Relaxed surfaces of V3W (Fm-3m)

Miller indices refer to the conventional cell with roughly a = 6.1 Å. A slab's termination, or an adsorbate's site, needn't be the most stable one. Unless it was free, the lattice is the bulk crystal's, which may come from another functional.

A (110) slab (30 V and 10 W atoms), relaxed in r2SCAN:
40
Lattice="7.4126 0 0 2.4709 7.0659 0 0 0 23.2993" pbc="T T F"
V 0 0 7.431
V 4.942 3.533 7.431
V 4.878 0.849 7.48
W 2.471 1.766 7.47
V 7.476 2.684 7.48
V 2.407 4.382 7.48
W 7.413 5.299 7.47
V 5.005 6.217 7.48
V 3.706 0 9.521
V 1.251 0.889 9.521
W 6.177 1.766 9.51
V 3.691 2.644 9.521
V 1.235 3.533 9.521
V 6.193 4.422 9.521
W 3.706 5.299 9.51
V 8.632 6.177 9.521
V 0 0 11.65
V 4.946 0.891 11.65
W 2.471 1.766 11.65
V 7.408 2.642 11.65
V 4.942 3.533 11.65
V 2.476 4.424 11.65
W 7.413 5.299 11.65
V 4.937 6.175 11.65
V 3.706 0 13.778
V 1.251 0.889 13.779
W 6.177 1.766 13.789
V 3.691 2.644 13.779
V 1.235 3.533 13.778
V 6.193 4.422 13.779
W 3.706 5.299 13.789
V 8.632 6.177 13.779
V 4.878 0.849 15.819
W 2.471 1.766 15.829
V 7.476 2.684 15.819
V 2.407 4.382 15.819
W 7.413 5.299 15.829
V 5.005 6.217 15.819
V 0 0 15.868
V 4.942 3.533 15.868

A (100) slab (24 V and 8 W atoms), relaxed in r2SCAN with the first 16 atoms held:
32
Lattice="4.2797 0 0 0 8.6225 0 0 0 25.3722" pbc="T T F"
V 0 0 10.407
W 2.14 2.156 10.407
V 0 4.311 10.407
W 2.14 6.467 10.407
V 0 2.143 11.924
V 2.14 4.293 11.928
V 0 6.454 11.924
V 2.14 8.604 11.928
V 2.14 2.124 13.444
W 0 4.28 13.444
V 2.14 6.435 13.444
W 0 8.591 13.444
V 0 2.106 14.965
V 2.14 4.267 14.961
V 0 6.417 14.965
V 2.14 8.578 14.961
V 2.14 2.428 7.405
V 2.14 6.74 7.405
W 0 4.267 7.525
W 0 8.579 7.525
V 2.14 0.036 8.903
V 0 2.178 8.88
V 2.14 4.347 8.903
V 0 6.489 8.88
W 2.14 2.087 16.477
V 0 4.23 16.507
W 2.14 6.398 16.477
V 0 8.541 16.507
V 0 2.134 17.881
V 2.14 4.171 17.913
V 0 6.445 17.881
V 2.14 8.482 17.913

A (111) slab (12 V and 4 W atoms, net moment 0.7 μB), relaxed in r2SCAN with the first 6 atoms held:
16
Lattice="4.2797 0 0 -2.1398 3.7063 0 0 0 27.985" pbc="T T F"
V 0 2.471 11.79
W 0 0 12.669
V 2.14 1.235 13.549
V 0 2.471 14.436
V 0 0 15.323
W 2.14 1.235 16.202
V 0 0 7.508
V 2.14 1.235 8.345
W 0 2.471 9.111
V 0 0 10.005
V 2.14 1.235 10.87
V 0 2.471 17.111
V 0 0 17.995
V 2.14 1.235 18.869
W 0 2.471 19.639
V 0 0 20.482

A (331) slab (48 V and 16 W atoms, net moment 0.6 μB), relaxed in r2SCAN:
64
Lattice="4.2797 0 0 0 18.7707 0 0 0 25.9014" pbc="T T F"
V 0 18.751 7.54
V 0 7.813 7.917
V 2.14 17.185 7.897
W 2.14 6.323 8.246
W 0 15.783 8.18
V 0 4.969 8.525
V 2.14 14.357 8.493
V 0 12.819 8.743
V 2.14 3.409 8.77
V 0 2.018 9.247
V 2.14 11.321 9.159
W 2.14 0.536 9.46
W 0 9.922 9.536
V 2.14 8.412 9.836
V 0 17.812 9.831
V 0 6.969 10.186
V 2.14 16.339 10.176
V 2.14 5.478 10.538
V 0 14.845 10.509
W 0 3.989 10.908
W 2.14 13.355 10.856
V 2.14 2.507 11.237
V 0 11.878 11.206
V 2.14 10.404 11.537
V 0 1.021 11.573
V 0 8.936 11.916
V 2.14 18.325 11.922
W 2.14 7.468 12.279
W 0 16.845 12.26
V 0 5.987 12.626
V 2.14 15.361 12.581
V 0 13.886 12.92
V 2.14 4.513 12.981
V 0 3.037 13.321
V 2.14 12.411 13.276
W 2.14 1.553 13.642
W 0 10.931 13.622
V 0 0.074 13.98
V 2.14 9.463 13.985
V 2.14 17.378 14.328
V 0 7.995 14.364
V 2.14 6.521 14.695
V 0 15.891 14.665
W 0 5.043 15.046
W 2.14 14.41 14.993
V 2.14 3.553 15.393
V 0 12.92 15.363
V 0 2.06 15.725
V 2.14 11.429 15.715
V 2.14 0.587 16.071
V 0 9.986 16.066
W 2.14 8.477 16.366
W 0 17.863 16.441
V 0 7.077 16.742
V 2.14 16.381 16.655
V 0 14.989 17.132
V 2.14 5.579 17.158
V 0 4.041 17.408
V 2.14 13.43 17.376
W 2.14 2.616 17.721
W 0 12.076 17.656
V 0 1.213 18.004
V 2.14 10.585 17.984
V 2.14 18.418 18.361

A (210) slab (48 V and 16 W atoms), relaxed in r2SCAN with the first 24 atoms held:
64
Lattice="7.4855 0 0 2.4468 11.0554 0 0 0 24.8984" pbc="T T F"
V 1.245 2.21 10.755
V 7.464 4.975 10.757
V 6.211 7.737 10.755
V 4.945 10.503 10.757
V 0 0 11.433
W 6.226 2.764 11.433
V 4.966 5.528 11.433
W 3.706 8.292 11.433
V 4.988 0.553 12.109
V 3.721 3.318 12.111
V 2.468 6.081 12.109
V 8.687 8.846 12.111
W 2.483 1.107 12.787
V 1.223 3.871 12.787
W 7.449 6.635 12.787
V 6.19 9.399 12.787
V 7.464 1.661 13.465
V 6.211 4.424 13.464
V 4.945 7.189 13.465
V 3.692 9.952 13.464
V 4.966 2.214 14.142
W 3.706 4.978 14.142
V 2.447 7.742 14.142
W 8.673 10.506 14.142
V 3.759 5.006 7.512
V 8.725 10.534 7.512
W 5.058 2.235 7.632
W 2.539 7.762 7.632
V 3.812 0.09 8.141
V 2.594 2.735 8.128
V 1.292 5.618 8.141
V 7.56 8.263 8.128
W 1.295 0.553 8.748
V 7.542 3.342 8.666
W 6.261 6.08 8.748
V 5.023 8.869 8.666
V 6.254 1.108 9.422
V 4.99 3.856 9.43
V 3.735 6.636 9.422
V 2.471 9.384 9.43
V 3.738 1.644 10.079
W 2.469 4.416 10.088
V 8.704 7.171 10.079
W 7.435 9.944 10.088
V 3.732 0.024 14.811
V 2.477 2.772 14.808
V 8.698 5.551 14.811
V 7.444 8.3 14.808
V 1.229 0.569 15.476
W 7.433 3.323 15.477
V 6.195 6.096 15.476
W 4.914 8.851 15.477
V 6.122 1.112 16.134
V 3.603 6.64 16.134
V 4.905 3.849 16.162
V 2.386 9.377 16.162
W 3.674 1.694 16.772
V 2.413 4.428 16.819
W 8.64 7.222 16.772
V 7.379 9.956 16.819
V 7.425 5.025 17.327
V 4.905 10.553 17.327
V 1.164 2.162 17.356
V 6.13 7.69 17.356

A (221) slab (66 V and 22 W atoms), relaxed in r2SCAN:
88
Lattice="8.6225 0 0 -0.1259 12.8806 0 0 0 25.8418" pbc="T T F"
V -0.119 12.24 7.596
V 4.192 12.24 7.596
W 2.16 0.822 8.045
W 6.471 0.822 8.045
V -0.015 7.113 8.051
V 4.296 7.113 8.051
V 4.268 2.133 8.465
V 8.579 2.133 8.465
V 2.082 8.701 8.505
V 6.393 8.701 8.505
V 2.14 3.643 8.898
V 6.451 3.643 8.898
W 4.205 10.03 8.985
W 8.516 10.03 8.985
V 2.033 11.493 9.41
V 6.344 11.493 9.41
V -0.028 5.001 9.517
V 4.284 5.001 9.517
V 4.299 0.01 9.909
V 8.61 0.01 9.909
W 2.112 6.455 9.868
W 6.424 6.455 9.868
V 2.131 1.438 10.405
V 6.442 1.438 10.405
V -0.072 7.884 10.391
V 4.239 7.884 10.391
W -0.029 2.876 10.91
W 4.282 2.876 10.91
V 2.057 9.314 10.906
V 6.368 9.314 10.906
V 2.122 4.332 11.41
V 6.433 4.332 11.41
V 4.189 10.749 11.428
V 8.5 10.749 11.428
V -0.044 5.754 11.909
V 4.267 5.754 11.909
W 2.018 12.175 11.932
W 6.329 12.175 11.932
V 4.289 0.731 12.421
V 8.601 0.731 12.421
V 2.09 7.169 12.426
V 6.401 7.169 12.426
V 2.124 2.154 12.921
V 6.435 2.154 12.921
W 4.217 8.594 12.921
W 8.528 8.594 12.921
V 4.27 3.576 13.421
V 8.581 3.576 13.421
V 2.032 10.019 13.416
V 6.344 10.019 13.416
W 2.105 5.013 13.91
W 6.416 5.013 13.91
V 4.167 11.433 13.933
V 8.478 11.433 13.933
V 4.245 6.439 14.414
V 8.556 6.439 14.414
V 2.001 12.856 14.431
V 6.312 12.856 14.431
W 4.277 1.431 14.932
W 8.588 1.431 14.932
V 2.065 7.874 14.936
V 6.377 7.874 14.936
V 2.117 2.869 15.437
V 6.428 2.869 15.437
V 4.195 9.304 15.451
V 8.506 9.304 15.451
V 4.26 4.297 15.932
V 8.572 4.297 15.932
W 2.01 10.733 15.974
W 6.321 10.733 15.974
V 4.15 12.187 16.325
V 8.461 12.187 16.325
V 2.09 5.695 16.432
V 6.401 5.695 16.432
V 2.109 0.665 16.944
V 6.42 0.665 16.944
W 4.229 7.158 16.856
W 8.54 7.158 16.856
V 2.04 8.487 17.336
V 6.352 8.487 17.336
V -0.02 2.174 17.377
V 4.292 2.174 17.377
W 2.088 3.485 17.797
W 6.4 3.485 17.797
V 4.138 10.075 17.791
V 8.449 10.075 17.791
V 4.242 4.948 18.246
V 8.553 4.948 18.246

A (211) slab (54 V and 18 W atoms), relaxed in r2SCAN:
72
Lattice="4.2797 0 0 0 21.1977 0 0 0 24.6235" pbc="T T F"
V 0 0.937 7.455
V 0 3.657 7.462
V 0 6.366 7.537
V 0 11.535 7.455
V 0 14.256 7.462
V 0 16.965 7.537
W 0 8.96 7.575
W 0 19.559 7.575
V 2.14 2.645 8.638
W 2.14 5.314 8.635
V 2.14 10.549 8.586
V 2.14 13.244 8.638
W 2.14 15.913 8.635
V 2.14 21.148 8.586
V 2.14 7.971 8.67
V 2.14 18.57 8.67
W 0 1.783 9.824
V 0 4.468 9.819
V 0 7.11 9.848
V 0 9.718 9.842
W 0 12.382 9.824
V 0 15.067 9.819
V 0 17.709 9.848
V 0 20.317 9.842
V 2.14 0.891 11.081
V 2.14 3.543 11.066
V 2.14 6.194 11.098
W 2.14 8.843 11.113
V 2.14 11.49 11.081
V 2.14 14.142 11.066
V 2.14 16.793 11.098
W 2.14 19.442 11.113
V 0 0 12.312
V 0 2.656 12.306
W 0 5.299 12.312
V 0 7.943 12.317
V 0 10.599 12.312
V 0 13.255 12.306
W 0 15.898 12.312
V 0 18.542 12.317
W 2.14 1.756 13.511
V 2.14 4.405 13.525
V 2.14 9.707 13.542
W 2.14 12.355 13.511
V 2.14 15.004 13.525
V 2.14 20.306 13.542
V 2.14 7.056 13.558
V 2.14 17.655 13.558
V 0 0.881 14.781
V 0 3.489 14.775
V 0 6.131 14.804
W 0 8.816 14.799
V 0 11.479 14.781
V 0 14.088 14.775
V 0 16.73 14.804
W 0 19.415 14.799
V 2.14 0.05 16.038
V 2.14 2.628 15.953
W 2.14 5.285 15.988
V 2.14 7.954 15.985
V 2.14 10.649 16.038
V 2.14 13.227 15.953
W 2.14 15.884 15.988
V 2.14 18.553 15.985
W 0 1.638 17.049
W 0 12.237 17.049
V 0 4.233 17.086
V 0 14.831 17.086
V 0 6.942 17.161
V 0 9.662 17.169
V 0 17.541 17.161
V 0 20.261 17.169
